Relaxed structures from a DFT study of an O vacancy near the interface of amorphous SiO2 on amorphous InGaZnO4 (model 2)

They can include metastable forms and reference structures, such as a clean host or a free molecule. Learned potentials proposed many of the starting structures, and made any amorphous part.

A reaction's end (Ga20HIn20O149Si35Zn20, net moment 1 μB), relaxed in r2SCAN:
245
Lattice="11 0 0 0 11 0 0 0 26.7144" pbc="T T T"
In 8.369 5.814 0.09
In 10.986 9.042 0.08
Zn 9.011 1.181 0.232
O 6.976 1.482 0.157
O 3.519 9.064 0.167
Zn 10.707 3.549 0.609
O 7.221 3.982 0.551
O 6.659 6.923 0.74
O 6.786 9.511 0.911
Zn 5.899 0.21 1.004
O 9.729 10.563 0.978
Ga 2.535 10.533 1.105
Zn 2.662 7.575 1.255
O 9.721 7.83 1.312
Zn 2.338 2.555 1.722
O 3.942 6.231 1.684
O 4.221 0.066 1.789
O 9.534 2.43 1.788
O 1.432 9.192 1.818
O 1.011 4.086 2.007
O 9.065 5.345 2.086
O 1.613 0.855 2.157
In 8.473 9.245 2.266
Zn 10.554 0.735 2.436
Zn 10.692 6.569 2.357
In 7.882 3.448 2.582
In 5.699 6.658 2.593
O 1.475 6.84 2.934
O 3.503 3.315 2.983
In 2.814 5.24 3.173
O 6.594 1.995 3.336
O 7.453 7.641 3.44
Ga 4.564 10.251 3.442
O 8.931 10.833 3.523
O 6.741 5.068 3.632
Ga 1.625 8.592 3.633
O 3.537 8.741 3.683
O 6.367 10.188 3.733
In 0.044 3.604 3.776
Ga 8.48 5.996 3.828
Zn 4.811 2.38 4
O 0.149 1.637 4.238
Zn 1.918 0.837 4.253
Ga 7.354 0.673 4.419
O 9.137 4.086 4.392
O 4.424 6.243 4.41
O 10.053 6.753 4.422
O 3.867 0.608 4.477
O 0.918 10.016 4.61
Zn 10.079 0.086 5.132
O 1.53 4.645 5.053
Zn 6.884 8.68 5.092
Ga 5.725 5.133 5.314
Ga 3.714 7.704 5.44
O 1.795 7.772 5.527
O 8.637 1.358 5.625
O 4.573 3.627 5.581
O 5.033 8.998 5.939
O 8.328 9.56 6.048
Ga 2.76 3.605 6.079
In 0.243 6.331 6.102
O 6.651 6.734 6.104
O 6.187 0.947 6.198
O 2.348 1.792 6.205
In 9.037 3.264 6.394
O 7.036 4.228 6.388
Ga 1.091 9.478 6.447
In 4.318 0.045 6.484
O 10.976 10.963 6.916
O 3.983 6.665 7.022
O 9.546 5.33 7.118
Zn 6.147 2.676 7.224
O 2.7 9.858 7.237
Zn 7.882 0.401 7.259
Ga 0.886 1.49 7.345
Ga 7.728 5.798 7.302
O 10.903 3.038 7.369
O 10.88 8.307 7.418
Zn 5.571 7.743 7.467
Ga 9.067 8.829 7.523
O 2.794 4.082 7.845
O 8.035 2.286 8.083
O 1.095 6.104 8.158
Ga 2.98 5.904 8.328
O 8.195 7.426 8.355
O 4.445 0.575 8.554
Zn 0.075 4.482 8.665
O 8.418 10.137 8.723
Zn 3.373 2.479 8.812
O 1.7 1.415 8.994
O 5.404 3.021 8.967
O 7.174 5.251 9.043
O 5.432 8.72 9.036
In 3.542 9.692 9.149
Ga 0.693 7.802 9.203
O 2.607 7.74 9.581
Ga 8.613 2.693 9.755
O 4.098 5.662 9.813
Ga 8.741 6.142 9.777
Ga 5.635 4.614 9.858
Zn 9.94 10.565 9.911
O 9.985 1.506 10.034
O 0.6 9.561 9.991
O 9.507 4.369 10.095
O 10.352 7.052 10.197
In 7.138 8.902 10.172
In 5.244 1.255 10.428
Ga 0.715 2.008 10.398
O 1.098 3.835 10.684
O 3.674 2.594 10.803
O 7.374 2.077 11.029
O 3.57 10.606 11.045
Ga 3.685 7.071 11.119
O 7.912 7.088 11.144
O 6.178 10.525 11.276
O 8.846 9.712 11.406
Ga 2.791 3.959 11.562
O 5.832 4.69 11.697
In 1.63 10.115 11.741
Zn 10.659 4.646 11.837
O 5.327 7.753 11.81
O 0.851 1.059 11.928
O 2.943 5.72 12.225
In 9.7 7.91 12.201
In 7.772 0.365 12.301
O 2.789 8.343 12.35
Zn 6.766 3.271 12.573
In 4.595 9.586 12.633
In 6.715 6.325 12.711
O 10.837 6.263 12.806
Zn 1.486 7.097 13.213
O 6.112 1.675 13.342
O 10.371 3.224 13.322
O 2.652 3.412 13.328
O 0.337 9.008 13.311
O 8.03 4.529 13.362
In 1.147 1.934 13.755
O 8.193 7.53 13.76
O 2.178 10.814 13.8
O 8.594 0.15 14.072
In 3.474 5.062 14.235
Si 9.229 3.904 14.297
O 5.438 10.394 14.289
O 5.341 6.128 14.403
Si 1.055 9.902 14.505
Si 5.548 0.949 14.698
O 2.241 6.534 15.081
O 10.975 10.947 15.114
O 4.106 1.551 15.174
Si 9.383 10.638 15.339
O 8.576 2.849 15.36
Si 8.335 7.743 15.359
O 1.601 2.497 15.631
Si 5.411 7.098 15.739
O 4.192 8.162 15.679
O 1.632 8.987 15.692
O 9.195 9.066 15.665
O 6.808 7.848 15.915
O 6.525 1.291 15.961
Si 2.644 7.795 16.048
Si 3.111 2.406 16.094
O 3.843 3.961 16.148
O 9.069 6.518 16.105
Si 7.989 1.78 16.445
O 8.954 0.501 16.627
H 10.355 4.524 16.951
O 5.132 6.104 16.978
Si 4.63 4.654 17.444
Si 9.494 5.626 17.388
O 3.076 1.957 17.633
O 2.553 7.568 17.636
O 8.007 2.427 17.926
O 5.863 3.762 17.908
O 8.144 5.065 18.094
O 10.29 6.549 18.444
O 0.682 0.847 18.455
Si 7.348 3.743 18.564
O 3.608 4.811 18.658
Si 1.974 1.821 18.798
Si 2.627 7.961 19.206
O 1.385 3.246 19.291
O 9.851 9.818 19.397
O 3.018 9.505 19.474
Si 10.827 0.116 19.638
Si 10.876 6.696 19.939
O 1.217 7.578 19.87
O 2.878 1.134 19.958
O 3.731 7.069 19.961
Si 3.829 5.474 20.13
O 7.312 3.682 20.176
O 9.905 1.214 20.422
Si 2.565 10.658 20.531
O 0.149 5.216 20.568
Si 1.283 4.056 20.694
O 5.3 5.229 20.678
O 0.968 10.565 20.663
O 9.846 7.57 20.828
Si 9.335 9.097 20.798
O 2.683 4.806 21.046
O 7.734 9.134 21.1
Si 6.474 4.388 21.376
O 1.02 2.93 21.825
Si 9.368 0.722 21.883
O 7.748 0.634 22.005
O 9.844 10.136 21.986
O 3.211 10.549 21.977
O 7.359 5.398 22.243
O 5.773 3.247 22.27
Si 7.24 10.098 22.335
O 5.652 9.931 22.402
O 10.006 1.689 23
Si 4.373 10.645 23.066
Si 0.471 2.355 23.222
O 9.634 5.053 23.416
O 8.689 7.433 23.387
O 4.826 1.129 23.49
Si 8.228 5.876 23.524
Si 5.257 2.663 23.66
O 7.844 9.804 23.82
O 1.364 1.262 24.042
O 3.91 3.414 24.218
O 0.513 3.563 24.276
O 0.936 6.079 24.298
Si 8.841 8.667 24.425
O 3.814 9.917 24.383
Si 10.78 4.965 24.524
O 6.431 2.87 24.769
O 3.235 7.347 24.84
O 7.527 5.607 24.925
O 10.305 9.109 24.853
Si 2.049 6.407 25.424
O 5.58 8.386 25.446
Si 3.988 8.679 25.391
Si 1.191 1.289 25.67
Si 3.435 3.555 25.753
O 8.147 8.163 25.833
O 2.712 4.982 25.961
O 10.221 4.968 26.066
O 10.771 1.863 26.197
O 2.366 2.377 26.279
O 1.519 10.827 26.266
Si 6.35 2.943 26.39
O 1.295 7.184 26.621
Si 6.712 8.278 26.564
O 4.741 3.207 26.695

A reaction's end (Ga20HIn20O149Si35Zn20, net moment 1 μB), relaxed in HSE06:
245
Lattice="11 0 0 0 11 0 0 0 26.7144" pbc="T T T"
In 8.353 5.664 0.041
O 6.963 1.375 0.122
In 0.006 9.033 0.064
O 3.536 9.056 0.113
Zn 9.022 1.131 0.2
O 7.242 3.868 0.511
Zn 10.717 3.491 0.619
O 6.744 6.853 0.731
Zn 5.882 0.074 0.93
O 6.829 9.418 0.908
O 9.762 10.543 0.982
Ga 2.556 10.526 1.102
Zn 2.687 7.569 1.217
O 9.799 7.852 1.343
O 9.501 2.381 1.742
Zn 2.343 2.583 1.729
O 3.997 6.275 1.715
O 4.241 0.014 1.801
O 1.477 9.173 1.805
O 0.982 4.075 2.029
O 1.646 0.862 2.148
O 9.06 5.323 2.052
Zn 10.742 6.529 2.324
In 8.531 9.233 2.264
Zn 10.569 0.753 2.426
In 7.913 3.428 2.587
In 5.763 6.669 2.592
O 1.521 6.838 2.942
O 3.521 3.36 2.972
In 2.887 5.284 3.212
O 6.614 2.036 3.397
O 7.49 7.651 3.452
Ga 4.566 10.286 3.492
O 8.943 10.826 3.531
O 6.775 5.084 3.645
Ga 1.647 8.598 3.635
O 3.539 8.783 3.738
In 0.105 3.639 3.847
Ga 8.514 5.987 3.798
O 6.363 10.211 3.78
Zn 4.814 2.425 4.029
O 0.172 1.659 4.226
Zn 1.92 0.831 4.255
Ga 7.379 0.677 4.412
O 9.165 4.056 4.375
O 4.462 6.291 4.426
O 10.098 6.693 4.401
O 3.862 0.65 4.514
O 0.928 10.021 4.614
Zn 10.097 0.124 5.146
O 1.562 4.671 5.094
Zn 6.892 8.697 5.121
Ga 5.752 5.169 5.331
Ga 3.728 7.745 5.466
O 1.796 7.804 5.548
O 8.621 1.353 5.649
O 4.572 3.692 5.589
O 5.036 9.043 5.981
In 0.264 6.371 6.112
O 6.642 6.746 6.142
O 8.322 9.584 6.098
Ga 2.786 3.656 6.155
O 6.163 0.995 6.281
O 2.367 1.849 6.304
In 9.017 3.258 6.391
O 7.055 4.244 6.413
In 4.307 0.105 6.54
Ga 1.109 9.516 6.466
O 0.015 0.012 6.919
O 3.958 6.721 7.048
O 9.556 5.332 7.086
Zn 7.85 0.408 7.288
Zn 6.166 2.719 7.303
Ga 7.744 5.816 7.323
O 2.703 9.917 7.284
Ga 0.89 1.533 7.423
O 10.866 3.051 7.382
O 10.885 8.364 7.45
Zn 5.556 7.775 7.506
Ga 9.061 8.861 7.574
O 2.831 4.157 7.91
O 8.056 2.305 8.145
O 1.053 6.124 8.178
O 8.232 7.414 8.333
Ga 2.962 5.992 8.38
O 4.398 0.661 8.621
Zn 10.905 4.569 8.601
O 8.379 10.144 8.777
Zn 3.324 2.543 8.898
O 5.417 3.103 9.04
O 1.626 1.519 9.114
O 7.181 5.292 9.068
O 5.426 8.787 9.064
Ga 0.653 7.856 9.235
In 3.547 9.741 9.194
O 2.557 7.773 9.553
Ga 8.592 2.744 9.828
O 4.166 5.798 9.829
Ga 8.692 6.23 9.824
Ga 5.655 4.695 9.939
Zn 9.831 10.621 10.013
O 0.49 9.609 10.062
O 9.946 1.551 10.198
O 9.484 4.435 10.153
O 10.311 7.12 10.243
In 7.035 9.033 10.293
In 5.284 1.401 10.436
Ga 0.668 2.034 10.567
O 3.694 2.679 10.875
O 1.013 3.819 10.977
O 7.369 2.213 11.141
O 3.467 10.592 11.079
Ga 3.665 7.102 11.154
O 7.846 7.198 11.159
O 6.098 10.692 11.306
O 8.72 9.806 11.513
Ga 2.729 3.915 11.723
O 5.967 4.784 11.762
In 1.548 10.151 11.765
O 5.252 7.897 11.899
Zn 10.557 4.729 11.984
O 0.882 1.139 12.152
In 9.636 8.02 12.224
O 2.989 5.691 12.264
O 2.665 8.284 12.28
In 7.633 0.45 12.453
Zn 6.963 3.448 12.745
In 6.661 6.481 12.764
In 4.365 9.667 12.772
O 10.721 6.382 12.875
Zn 1.429 7.088 13.193
O 0.291 9.103 13.321
O 6.217 1.864 13.514
O 2.605 3.438 13.495
O 8.058 4.798 13.688
O 10.371 3.626 13.805
O 8.084 7.727 13.754
O 2.436 10.507 13.806
O 8.956 0.675 13.912
In 0.913 2.173 13.922
O 5.581 10.502 14.183
In 3.478 5.11 14.283
O 5.301 6.211 14.439
Si 1.136 9.883 14.503
Si 5.621 1.008 14.764
Si 9.16 4.213 14.773
O 0.159 0.073 15.044
O 2.177 6.537 15.057
O 4.173 1.579 15.225
Si 9.523 10.956 15.204
Si 8.191 8.084 15.323
O 9.002 9.457 15.426
O 8.357 3.01 15.522
O 4.075 8.23 15.618
Si 5.331 7.211 15.746
O 1.625 2.434 15.766
O 1.482 8.941 15.762
O 6.663 8.074 15.886
Si 2.559 7.784 16.035
O 6.6 1.138 16.06
Si 3.157 2.41 16.14
O 3.807 4.005 16.179
O 8.995 7.057 16.242
Si 7.981 1.825 16.546
O 9.174 0.747 16.561
Si 9.373 5.613 16.849
O 5.076 6.2 16.983
Si 4.611 4.729 17.444
O 2.596 7.464 17.596
O 3.192 1.906 17.662
O 5.863 3.826 17.8
O 8.159 5.027 17.776
O 10.513 5.963 17.987
O 7.93 2.391 18.056
O 0.782 0.698 18.384
Si 7.337 3.827 18.468
O 3.641 4.81 18.7
Si 2.04 1.697 18.767
O 1.406 3.103 19.235
Si 2.516 7.859 19.158
O 9.885 9.706 19.193
O 2.947 9.388 19.418
Si 10.782 6.428 19.531
Si 10.876 10.97 19.528
O 1.029 7.451 19.598
O 2.909 1.005 19.948
O 7.265 3.963 20.063
O 3.527 7.006 20.062
Si 3.732 5.425 20.202
O 9.945 1.047 20.315
O 9.617 7.323 20.252
O 0.082 5.069 20.385
Si 9.277 8.893 20.508
Si 2.562 10.534 20.504
Si 1.21 3.923 20.615
O 0.967 10.444 20.618
O 5.167 5.265 20.849
O 7.693 8.974 20.903
O 2.582 4.68 21.039
Si 6.454 4.47 21.369
H 9.114 3.323 21.519
Si 9.425 0.48 21.749
O 7.805 0.458 21.838
O 0.928 2.811 21.752
O 9.821 9.858 21.756
O 3.217 10.399 21.944
O 5.902 3.226 22.234
O 7.346 5.477 22.224
Si 7.269 9.941 22.171
O 5.679 9.828 22.274
O 10.083 1.356 22.928
Si 4.432 10.562 22.973
Si 0.452 2.199 23.159
O 4.884 1.071 23.309
O 9.618 4.978 23.393
O 8.837 7.375 23.353
Si 8.259 5.864 23.494
Si 5.321 2.59 23.58
O 7.865 9.683 23.667
O 1.414 1.206 24.023
O 3.972 3.323 24.158
O 0.42 3.428 24.19
O 0.955 5.949 24.285
O 3.947 9.884 24.343
Si 8.89 8.634 24.368
Si 10.773 4.857 24.485
O 6.463 2.755 24.73
O 3.221 7.34 24.782
O 10.318 9.144 24.842
O 7.531 5.607 24.881
Si 2.075 6.354 25.379
Si 4.021 8.638 25.354
O 5.595 8.277 25.468
Si 1.223 1.268 25.647
Si 3.484 3.504 25.686
O 8.179 8.145 25.772
O 2.806 4.952 25.887
O 10.218 4.874 26.028
O 10.804 1.819 26.186
O 2.384 2.374 26.236
Si 6.364 2.834 26.349
O 1.556 10.815 26.26
Si 6.769 8.198 26.541
O 4.769 3.138 26.641
O 1.329 7.126 26.584

A reaction's end (Ga20HIn20O149Si35Zn20, net moment 1 μB), relaxed in HSE06:
245
Lattice="11 0 0 0 11 0 0 0 26.7144" pbc="T T T"
In 8.315 5.713 0.044
O 6.938 1.431 0.129
O 3.534 9.08 0.141
In 10.995 9.053 0.094
Zn 8.998 1.17 0.202
O 7.205 3.92 0.54
Zn 10.69 3.543 0.615
O 6.674 6.875 0.733
Zn 5.874 0.121 0.934
O 6.806 9.454 0.914
O 9.735 10.575 0.971
Ga 2.541 10.553 1.104
Zn 2.686 7.594 1.241
O 9.781 7.889 1.375
O 9.492 2.416 1.744
Zn 2.322 2.59 1.726
O 3.969 6.265 1.709
O 4.229 0.047 1.795
O 1.466 9.201 1.814
O 0.975 4.096 2.023
O 9.044 5.349 2.047
O 1.63 0.875 2.154
Zn 10.717 6.55 2.334
In 8.499 9.256 2.269
Zn 10.55 0.767 2.417
In 7.893 3.441 2.589
In 5.729 6.66 2.599
O 1.5 6.851 2.933
O 3.49 3.35 2.989
In 2.846 5.277 3.189
O 6.603 2.029 3.379
O 7.463 7.646 3.439
Ga 4.566 10.269 3.46
O 8.924 10.838 3.523
O 6.759 5.079 3.634
Ga 1.642 8.603 3.63
O 3.543 8.762 3.713
In 0.08 3.63 3.823
Ga 8.496 6 3.793
O 6.362 10.2 3.755
Zn 4.8 2.4 4.003
O 0.145 1.655 4.208
Zn 1.916 0.844 4.258
Ga 7.357 0.68 4.419
O 9.152 4.075 4.367
O 4.442 6.262 4.419
O 10.075 6.711 4.406
O 3.874 0.619 4.502
O 0.929 10.021 4.608
Zn 10.089 0.104 5.121
O 1.543 4.674 5.064
Zn 6.894 8.687 5.097
Ga 5.745 5.144 5.314
Ga 3.719 7.718 5.45
O 1.796 7.788 5.529
O 8.636 1.358 5.627
O 4.578 3.66 5.575
O 5.044 9.001 5.956
Ga 2.776 3.634 6.085
In 0.253 6.36 6.099
O 6.646 6.726 6.121
O 8.336 9.557 6.064
O 6.192 0.948 6.225
O 2.327 1.838 6.184
In 9.025 3.263 6.374
O 7.052 4.228 6.39
Ga 1.106 9.499 6.448
In 4.347 0.031 6.499
O 0.001 10.986 6.9
O 3.96 6.697 7.036
O 9.553 5.339 7.096
Zn 6.168 2.679 7.244
O 2.714 9.872 7.247
Zn 7.896 0.399 7.262
Ga 0.887 1.522 7.337
O 10.88 3.051 7.345
Ga 7.736 5.797 7.306
O 10.891 8.332 7.425
Zn 5.564 7.739 7.482
Ga 9.075 8.827 7.534
O 2.814 4.108 7.845
O 8.049 2.291 8.089
O 1.083 6.117 8.157
Ga 2.969 5.923 8.339
O 8.202 7.421 8.347
O 4.44 0.576 8.566
Zn 10.993 4.524 8.614
O 8.427 10.128 8.734
Zn 3.367 2.51 8.832
O 1.689 1.466 8.987
O 5.411 3.028 8.981
O 7.161 5.271 9.042
O 5.441 8.732 9.049
Ga 0.683 7.816 9.217
In 3.552 9.687 9.156
O 2.594 7.747 9.591
Ga 8.611 2.689 9.765
O 4.103 5.687 9.813
Ga 8.716 6.161 9.79
Ga 5.628 4.626 9.865
Zn 9.928 10.572 9.945
O 9.986 1.514 10.049
O 0.587 9.565 10.024
O 9.491 4.38 10.087
O 10.323 7.078 10.19
In 7.139 8.929 10.176
In 5.24 1.263 10.421
Ga 0.711 2.02 10.407
O 1.093 3.827 10.736
O 3.698 2.615 10.818
O 7.375 2.066 11.038
O 3.553 10.589 11.045
Ga 3.67 7.064 11.136
O 7.888 7.113 11.149
O 6.16 10.54 11.272
O 8.816 9.72 11.425
Ga 2.775 3.942 11.597
O 5.859 4.7 11.694
O 5.304 7.747 11.836
In 1.623 10.12 11.759
O 0.873 1.071 11.932
Zn 10.643 4.638 11.861
O 2.95 5.706 12.239
In 9.678 7.919 12.207
In 7.733 0.363 12.329
O 2.773 8.343 12.354
Zn 6.777 3.274 12.58
In 4.581 9.578 12.618
In 6.705 6.328 12.719
O 10.825 6.286 12.778
Zn 1.468 7.105 13.226
O 10.359 3.217 13.343
O 0.321 9.012 13.315
O 6.113 1.676 13.356
O 2.649 3.413 13.361
O 8.031 4.52 13.38
In 1.131 1.944 13.762
O 8.183 7.511 13.77
O 2.139 10.822 13.812
O 8.585 0.113 14.073
Si 9.224 3.903 14.331
In 3.463 5.065 14.25
O 5.404 10.399 14.265
O 5.329 6.113 14.409
Si 1.03 9.899 14.514
Si 5.531 0.943 14.697
O 2.235 6.531 15.08
O 10.948 10.921 15.142
O 4.097 1.553 15.175
O 8.55 2.819 15.358
Si 8.32 7.723 15.368
Si 9.359 10.615 15.351
O 1.592 2.476 15.639
Si 5.399 7.082 15.742
O 4.186 8.148 15.68
O 1.629 8.978 15.683
O 9.171 9.046 15.676
O 6.794 7.829 15.917
O 6.505 1.259 15.964
Si 2.638 7.79 16.044
Si 3.1 2.398 16.098
O 9.055 6.508 16.12
O 3.823 3.955 16.157
Si 7.965 1.758 16.442
O 8.923 0.478 16.632
H 10.356 4.513 16.947
O 5.118 6.09 16.978
Si 4.621 4.643 17.446
Si 9.489 5.607 17.39
O 3.077 1.945 17.634
O 2.546 7.557 17.628
O 7.981 2.401 17.923
O 5.857 3.754 17.895
O 8.145 5.036 18.092
O 0.694 0.84 18.467
O 10.28 6.525 18.451
Si 7.338 3.723 18.554
O 3.614 4.804 18.668
Si 1.986 1.807 18.806
Si 2.625 7.95 19.194
O 1.405 3.231 19.303
O 9.869 9.809 19.398
O 3.014 9.492 19.451
Si 10.841 0.104 19.644
Si 10.881 6.681 19.935
O 1.219 7.562 19.855
O 2.894 1.113 19.957
O 3.729 7.066 19.955
Si 3.834 5.475 20.133
O 7.293 3.667 20.164
O 9.917 1.199 20.424
Si 2.576 10.636 20.519
O 0.163 5.206 20.565
Si 1.297 4.051 20.697
O 5.304 5.241 20.68
O 0.982 10.554 20.664
O 9.863 7.564 20.827
Si 9.354 9.088 20.795
O 2.692 4.806 21.05
O 7.756 9.125 21.095
Si 6.477 4.391 21.362
O 1.031 2.933 21.83
Si 9.387 0.709 21.883
O 7.772 0.617 22.016
O 9.859 10.125 21.983
O 3.232 10.496 21.956
O 7.385 5.4 22.204
O 5.778 3.265 22.271
Si 7.269 10.081 22.335
O 5.683 9.924 22.39
O 10.022 1.681 22.994
Si 4.395 10.63 23.038
Si 0.479 2.355 23.222
O 4.815 1.129 23.429
O 9.637 5.039 23.412
O 8.71 7.413 23.388
Si 8.235 5.862 23.498
Si 5.249 2.654 23.64
O 7.862 9.775 23.821
O 1.371 1.268 24.043
O 3.906 3.399 24.204
O 0.514 3.562 24.273
O 0.934 6.075 24.303
Si 8.855 8.639 24.432
O 3.867 9.915 24.37
Si 10.779 4.96 24.521
O 6.413 2.833 24.759
O 3.234 7.359 24.817
O 7.504 5.577 24.878
O 10.309 9.091 24.875
Si 2.058 6.414 25.412
Si 4.006 8.674 25.376
O 5.591 8.349 25.458
Si 1.192 1.303 25.668
Si 3.433 3.557 25.734
O 8.162 8.114 25.831
O 2.739 4.996 25.939
O 10.204 4.961 26.055
O 10.771 1.867 26.185
O 2.354 2.402 26.273
O 1.531 10.848 26.268
Si 6.325 2.892 26.376
O 1.317 7.187 26.613
Si 6.732 8.228 26.562
O 4.729 3.191 26.678
